Relaxed structures from a DFT study of Ru(CH3C(CH2)C(CH2)CH2) adsorbed on Ru(10-15)

They can include metastable forms and reference structures, such as a clean host or a free molecule. Learned potentials proposed many of the starting structures, and made any amorphous part.

A slab (C6H9Ru81), relaxed in rev-vdW-DF2 with the first 40 atoms held:
96
Lattice="12.5651 0 0 -1.1695 10.7792 0 0 0 25" pbc="T T F"
Ru 6.883 0.747 6
Ru 6.591 3.442 6
Ru 6.299 6.136 6
Ru 6.006 8.831 6
Ru 0.308 0.034 6.134
Ru 0.016 2.728 6.134
Ru -0.276 5.423 6.134
Ru -0.569 8.118 6.134
Ru 4.544 1.856 6.803
Ru 4.252 4.551 6.803
Ru 3.96 7.246 6.803
Ru 3.667 9.941 6.803
Ru 10.535 1.143 6.937
Ru 10.242 3.838 6.937
Ru 9.95 6.533 6.937
Ru 9.657 9.227 6.937
Ru 2.498 0.271 7.607
Ru 2.205 2.966 7.607
Ru 1.913 5.661 7.607
Ru 1.621 8.355 7.607
Ru 8.196 2.252 7.741
Ru 7.903 4.947 7.741
Ru 7.611 7.642 7.741
Ru 7.318 10.337 7.741
Ru 0.159 1.381 8.411
Ru -0.134 4.075 8.411
Ru -0.426 6.77 8.411
Ru -0.718 9.465 8.411
Ru 6.149 0.667 8.544
Ru 5.857 3.362 8.544
Ru 5.564 6.057 8.544
Ru 5.272 8.752 8.544
Ru 10.385 2.49 9.214
Ru 10.092 5.185 9.214
Ru 9.8 7.88 9.214
Ru 9.508 10.574 9.214
Ru 3.81 1.777 9.348
Ru 3.518 4.471 9.348
Ru 3.225 7.166 9.348
Ru 2.933 9.861 9.348
Ru 8.347 0.904 10.007
Ru 8.036 3.587 9.998
Ru 7.757 6.289 10.025
Ru 7.468 8.989 10.015
Ru 1.773 0.193 10.115
Ru 1.481 2.887 10.118
Ru 1.175 5.582 10.13
Ru 0.885 8.271 10.124
Ru 6.002 2.012 10.803
Ru 5.711 4.712 10.795
Ru 5.42 7.404 10.792
Ru 5.122 10.103 10.804
Ru 11.969 1.304 10.94
Ru 11.398 6.692 10.938
Ru 11.098 9.397 10.937
Ru 11.686 3.996 10.955
Ru 3.928 0.428 11.647
Ru 3.644 3.124 11.639
Ru 3.046 8.512 11.65
Ru 9.627 2.403 11.731
Ru 9.365 4.999 11.711
Ru 3.332 5.821 11.651
Ru 9.047 7.864 11.733
Ru 8.749 10.489 11.723
Ru 1.576 1.533 12.325
Ru 1.307 4.209 12.332
Ru 0.987 6.93 12.335
Ru 0.74 9.633 12.319
Ru 7.553 0.822 12.473
Ru 7.256 3.51 12.48
Ru 6.665 8.913 12.483
Ru 6.934 6.223 12.563
Ru 11.924 2.633 13.091
Ru 11.56 5.354 13.133
Ru 11.059 10.755 13.125
Ru 5.314 1.937 13.236
Ru 5.023 4.639 13.234
Ru 4.724 7.331 13.235
Ru 11.232 8.069 13.157
Ru 4.435 10.031 13.236
Ru 9.202 6.469 13.784
C 10.726 9.411 14.966
H 9.648 9.575 15.076
H 11.852 5.453 15.23
C 10.744 5.636 15.275
C 11.262 8.107 15.317
H 11.35 10.262 15.324
C 10.316 6.986 15.587
H 0.714 8.838 15.579
H 10.207 4.801 15.738
H 0.573 7.083 15.777
C 8.914 7.124 15.848
C 0.064 8.039 15.964
H 8.474 8.109 16.005
H 8.397 6.3 16.35
H -0.032 8.162 17.059

A slab (C6H9Ru81), relaxed in rev-vdW-DF2 with the first 40 atoms held:
96
Lattice="12.5651 0 0 -1.1695 10.7792 0 0 0 25" pbc="T T F"
Ru 6.883 0.747 6
Ru 6.591 3.442 6
Ru 6.299 6.136 6
Ru 6.006 8.831 6
Ru 0.308 0.034 6.134
Ru 0.016 2.728 6.134
Ru -0.276 5.423 6.134
Ru -0.569 8.118 6.134
Ru 4.544 1.856 6.803
Ru 4.252 4.551 6.803
Ru 3.96 7.246 6.803
Ru 3.667 9.941 6.803
Ru 10.535 1.143 6.937
Ru 10.242 3.838 6.937
Ru 9.95 6.533 6.937
Ru 9.657 9.227 6.937
Ru 2.498 0.271 7.607
Ru 2.205 2.966 7.607
Ru 1.913 5.661 7.607
Ru 1.621 8.355 7.607
Ru 8.196 2.252 7.741
Ru 7.903 4.947 7.741
Ru 7.611 7.642 7.741
Ru 7.318 10.337 7.741
Ru 0.159 1.381 8.411
Ru -0.134 4.075 8.411
Ru -0.426 6.77 8.411
Ru -0.718 9.465 8.411
Ru 6.149 0.667 8.544
Ru 5.857 3.362 8.544
Ru 5.564 6.057 8.544
Ru 5.272 8.752 8.544
Ru 10.385 2.49 9.214
Ru 10.092 5.185 9.214
Ru 9.8 7.88 9.214
Ru 9.508 10.574 9.214
Ru 3.81 1.777 9.348
Ru 3.518 4.471 9.348
Ru 3.225 7.166 9.348
Ru 2.933 9.861 9.348
Ru 8.342 0.912 10.012
Ru 8.055 3.602 10.009
Ru 7.76 6.286 10.013
Ru 7.459 8.988 10.011
Ru 1.763 0.185 10.126
Ru 1.481 2.887 10.114
Ru 1.185 5.577 10.122
Ru 0.885 8.275 10.13
Ru 5.997 2.02 10.801
Ru 5.708 4.705 10.801
Ru 5.42 7.407 10.794
Ru 5.127 10.095 10.793
Ru 11.677 3.989 10.946
Ru 11.1 9.385 10.924
Ru 11.973 1.306 10.952
Ru 11.383 6.697 10.963
Ru 3.925 0.425 11.648
Ru 3.634 3.123 11.647
Ru 3.344 5.817 11.643
Ru 3.045 8.511 11.647
Ru 9.621 2.41 11.731
Ru 9.336 5.093 11.74
Ru 9.058 7.727 11.717
Ru 8.746 10.569 11.715
Ru 1.619 1.556 12.309
Ru 1.277 4.221 12.327
Ru 1.012 6.903 12.328
Ru 0.714 9.612 12.321
Ru 7.539 0.83 12.482
Ru 7.258 3.513 12.476
Ru 6.957 6.196 12.485
Ru 6.659 8.901 12.566
Ru 11.926 2.659 13.132
Ru 11.627 5.326 13.094
Ru 5.31 1.943 13.236
Ru 5.02 4.629 13.235
Ru 4.729 7.331 13.237
Ru 11.231 8.06 13.151
Ru 4.435 10.026 13.236
Ru 10.966 10.752 13.152
Ru 8.833 9.152 13.757
C 11.835 1.177 15.02
C 0.127 0.016 15.217
H 1.919 1.221 15.224
H 1.085 10.263 15.16
H 10.786 1.146 15.322
H 12.33 2.145 15.276
C -0.825 8.266 15.255
H 0.256 8.368 15.378
C 10.928 9.461 15.396
C 1.576 0.238 15.586
C 9.523 9.297 15.726
H 11.34 7.376 15.757
H 9.269 8.336 16.194
H 9.016 10.153 16.191
H 1.695 0.216 16.686

A slab (C6H9Ru81), relaxed in rev-vdW-DF2 with the first 40 atoms held:
96
Lattice="12.5651 0 0 -1.1695 10.7792 0 0 0 25" pbc="T T F"
Ru 6.883 0.747 6
Ru 6.591 3.442 6
Ru 6.299 6.136 6
Ru 6.006 8.831 6
Ru 0.308 0.034 6.134
Ru 0.016 2.728 6.134
Ru -0.276 5.423 6.134
Ru -0.569 8.118 6.134
Ru 4.544 1.856 6.803
Ru 4.252 4.551 6.803
Ru 3.96 7.246 6.803
Ru 3.667 9.941 6.803
Ru 10.535 1.143 6.937
Ru 10.242 3.838 6.937
Ru 9.95 6.533 6.937
Ru 9.657 9.227 6.937
Ru 2.498 0.271 7.607
Ru 2.205 2.966 7.607
Ru 1.913 5.661 7.607
Ru 1.621 8.355 7.607
Ru 8.196 2.252 7.741
Ru 7.903 4.947 7.741
Ru 7.611 7.642 7.741
Ru 7.318 10.337 7.741
Ru 0.159 1.381 8.411
Ru -0.134 4.075 8.411
Ru -0.426 6.77 8.411
Ru -0.718 9.465 8.411
Ru 6.149 0.667 8.544
Ru 5.857 3.362 8.544
Ru 5.564 6.057 8.544
Ru 5.272 8.752 8.544
Ru 10.385 2.49 9.214
Ru 10.092 5.185 9.214
Ru 9.8 7.88 9.214
Ru 9.508 10.574 9.214
Ru 3.81 1.777 9.348
Ru 3.518 4.471 9.348
Ru 3.225 7.166 9.348
Ru 2.933 9.861 9.348
Ru 8.345 0.908 10.005
Ru 8.05 3.597 10.006
Ru 7.755 6.301 10.022
Ru 7.448 9.001 9.996
Ru 1.773 0.191 10.116
Ru 1.483 2.885 10.119
Ru 1.178 5.582 10.12
Ru 0.888 8.273 10.127
Ru 5.999 2.009 10.805
Ru 5.711 4.71 10.792
Ru 5.417 7.403 10.793
Ru 5.123 10.102 10.802
Ru 11.971 1.295 10.942
Ru 11.398 6.691 10.94
Ru 11.102 9.378 10.946
Ru 11.686 4.003 10.95
Ru 3.93 0.426 11.645
Ru 3.643 3.114 11.644
Ru 3.339 5.816 11.645
Ru 3.047 8.507 11.649
Ru 9.622 2.41 11.73
Ru 9.348 5.028 11.732
Ru 9.051 7.904 11.703
Ru 8.746 10.492 11.734
Ru 1.573 1.532 12.324
Ru 1.324 4.197 12.319
Ru 0.996 6.939 12.326
Ru 0.72 9.634 12.327
Ru 7.555 0.819 12.473
Ru 7.253 3.502 12.481
Ru 6.67 8.912 12.477
Ru 6.93 6.191 12.563
Ru 11.899 2.62 13.089
Ru 11.267 8.038 13.132
Ru 11.033 10.744 13.09
Ru 5.316 1.933 13.238
Ru 5.02 4.636 13.234
Ru 11.62 5.317 13.17
Ru 4.728 7.331 13.235
Ru 4.435 10.026 13.235
Ru 9.2 6.433 13.75
C 0.017 5.411 15.156
H 9.871 3.367 15.303
H 0.748 4.613 15.309
C 10.519 7.552 15.287
H 11.586 7.869 15.322
H 11.62 2.972 15.361
C 11.208 5.105 15.378
H 0.411 6.409 15.357
C 10.213 6.17 15.623
C 10.836 3.68 15.723
H 9.85 8.315 15.695
C 8.82 5.89 15.827
H 8.479 4.87 16.001
H 8.187 6.668 16.261
H 10.804 3.535 16.819

A slab (C6H9Ru81), relaxed in rev-vdW-DF2 with the first 40 atoms held:
96
Lattice="12.5651 0 0 -1.1695 10.7792 0 0 0 25" pbc="T T F"
Ru 6.883 0.747 6
Ru 6.591 3.442 6
Ru 6.299 6.136 6
Ru 6.006 8.831 6
Ru 0.308 0.034 6.134
Ru 0.016 2.728 6.134
Ru -0.276 5.423 6.134
Ru -0.569 8.118 6.134
Ru 4.544 1.856 6.803
Ru 4.252 4.551 6.803
Ru 3.96 7.246 6.803
Ru 3.667 9.941 6.803
Ru 10.535 1.143 6.937
Ru 10.242 3.838 6.937
Ru 9.95 6.533 6.937
Ru 9.657 9.227 6.937
Ru 2.498 0.271 7.607
Ru 2.205 2.966 7.607
Ru 1.913 5.661 7.607
Ru 1.621 8.355 7.607
Ru 8.196 2.252 7.741
Ru 7.903 4.947 7.741
Ru 7.611 7.642 7.741
Ru 7.318 10.337 7.741
Ru 0.159 1.381 8.411
Ru -0.134 4.075 8.411
Ru -0.426 6.77 8.411
Ru -0.718 9.465 8.411
Ru 6.149 0.667 8.544
Ru 5.857 3.362 8.544
Ru 5.564 6.057 8.544
Ru 5.272 8.752 8.544
Ru 10.385 2.49 9.214
Ru 10.092 5.185 9.214
Ru 9.8 7.88 9.214
Ru 9.508 10.574 9.214
Ru 3.81 1.777 9.348
Ru 3.518 4.471 9.348
Ru 3.225 7.166 9.348
Ru 2.933 9.861 9.348
Ru 8.337 0.904 10.007
Ru 8.049 3.61 10.009
Ru 7.762 6.297 10.008
Ru 7.466 8.98 10.006
Ru 1.769 0.192 10.127
Ru 1.477 2.886 10.131
Ru 1.186 5.581 10.12
Ru 0.898 8.277 10.123
Ru 6.001 2.012 10.792
Ru 5.706 4.716 10.8
Ru 5.414 7.399 10.801
Ru 5.127 10.102 10.792
Ru 11.979 1.304 10.917
Ru 11.677 3.988 10.945
Ru 11.383 6.688 10.938
Ru 11.096 9.387 10.948
Ru 3.939 0.431 11.637
Ru 3.34 5.815 11.65
Ru 3.055 8.509 11.647
Ru 9.624 2.479 11.706
Ru 3.637 3.118 11.653
Ru 9.328 5.104 11.743
Ru 9.037 7.797 11.738
Ru 8.761 10.414 11.727
Ru 1.583 1.542 12.335
Ru 1.306 4.254 12.323
Ru 0.981 6.919 12.324
Ru 0.727 9.59 12.332
Ru 7.249 3.527 12.48
Ru 6.968 6.212 12.474
Ru 6.668 8.892 12.481
Ru 7.549 0.82 12.56
Ru 11.791 2.658 13.133
Ru 11.613 5.364 13.085
Ru 11.308 7.998 13.092
Ru 11.004 10.741 13.147
Ru 5.325 1.941 13.238
Ru 5.018 4.638 13.235
Ru 4.727 7.326 13.236
Ru 4.447 10.03 13.234
Ru 9.726 1.047 13.766
C 1.334 0.254 14.535
H 1.843 1.245 14.525
H 0.897 10.229 14.712
C 0.062 0.127 15.228
C -0.275 2.649 15.23
C 11.775 1.306 15.419
H 0.797 2.799 15.388
H -0.745 8.811 15.603
H 11.683 3.43 15.705
C 10.383 1.13 15.773
H 10.163 9.319 16.006
C 11.214 9.638 16.017
H 10.084 0.177 16.224
H 9.889 2.004 16.217
H -1.043 9.768 17.071

A slab (C6H9Ru81), relaxed in rev-vdW-DF2 with the first 40 atoms held:
96
Lattice="12.5651 0 0 -1.1695 10.7792 0 0 0 25" pbc="T T F"
Ru 6.883 0.747 6
Ru 6.591 3.442 6
Ru 6.299 6.136 6
Ru 6.006 8.831 6
Ru 0.308 0.034 6.134
Ru 0.016 2.728 6.134
Ru -0.276 5.423 6.134
Ru -0.569 8.118 6.134
Ru 4.544 1.856 6.803
Ru 4.252 4.551 6.803
Ru 3.96 7.246 6.803
Ru 3.667 9.941 6.803
Ru 10.535 1.143 6.937
Ru 10.242 3.838 6.937
Ru 9.95 6.533 6.937
Ru 9.657 9.227 6.937
Ru 2.498 0.271 7.607
Ru 2.205 2.966 7.607
Ru 1.913 5.661 7.607
Ru 1.621 8.355 7.607
Ru 8.196 2.252 7.741
Ru 7.903 4.947 7.741
Ru 7.611 7.642 7.741
Ru 7.318 10.337 7.741
Ru 0.159 1.381 8.411
Ru -0.134 4.075 8.411
Ru -0.426 6.77 8.411
Ru -0.718 9.465 8.411
Ru 6.149 0.667 8.544
Ru 5.857 3.362 8.544
Ru 5.564 6.057 8.544
Ru 5.272 8.752 8.544
Ru 10.385 2.49 9.214
Ru 10.092 5.185 9.214
Ru 9.8 7.88 9.214
Ru 9.508 10.574 9.214
Ru 3.81 1.777 9.348
Ru 3.518 4.471 9.348
Ru 3.225 7.166 9.348
Ru 2.933 9.861 9.348
Ru 8.348 0.907 10.008
Ru 8.052 3.599 10.011
Ru 7.753 6.296 10.024
Ru 7.45 8.997 9.999
Ru 1.771 0.191 10.114
Ru 1.48 2.885 10.114
Ru 1.177 5.584 10.122
Ru 0.888 8.273 10.127
Ru 6 2.009 10.804
Ru 5.713 4.711 10.794
Ru 5.419 7.403 10.796
Ru 5.122 10.104 10.803
Ru 11.966 1.294 10.947
Ru 11.683 4.002 10.939
Ru 11.394 6.701 10.922
Ru 11.102 9.38 10.954
Ru 3.928 0.423 11.646
Ru 3.64 3.118 11.645
Ru 3.337 5.817 11.647
Ru 9.626 2.411 11.737
Ru 9.351 5.044 11.739
Ru 9.056 7.88 11.704
Ru 3.041 8.505 11.653
Ru 8.75 10.486 11.734
Ru 1.578 1.533 12.322
Ru 1.321 4.208 12.318
Ru 0.983 6.917 12.327
Ru 0.722 9.642 12.327
Ru 7.555 0.821 12.473
Ru 7.25 3.499 12.479
Ru 6.67 8.911 12.479
Ru 6.947 6.201 12.568
Ru 11.918 2.642 13.086
Ru 11.543 5.302 13.124
Ru 11.239 8.033 13.145
Ru 11.036 10.751 13.098
Ru 5.313 1.935 13.237
Ru 5.025 4.637 13.234
Ru 4.726 7.331 13.235
Ru 4.435 10.024 13.236
Ru 9.2 6.498 13.836
H 9.817 3.312 15.104
H 11.672 7.834 15.24
C 11.832 5.191 15.262
C 10.636 7.409 15.328
H 0.207 5.704 15.499
C 10.621 5.961 15.526
H 11.832 4.162 15.643
H 8.153 3.538 15.677
C 9.33 5.337 15.745
C 9.196 3.844 15.843
H 7.204 5.674 15.793
C 8.174 6.171 15.754
H 10.006 8.053 15.945
H 8.179 7.175 16.186
H 9.496 3.503 16.849
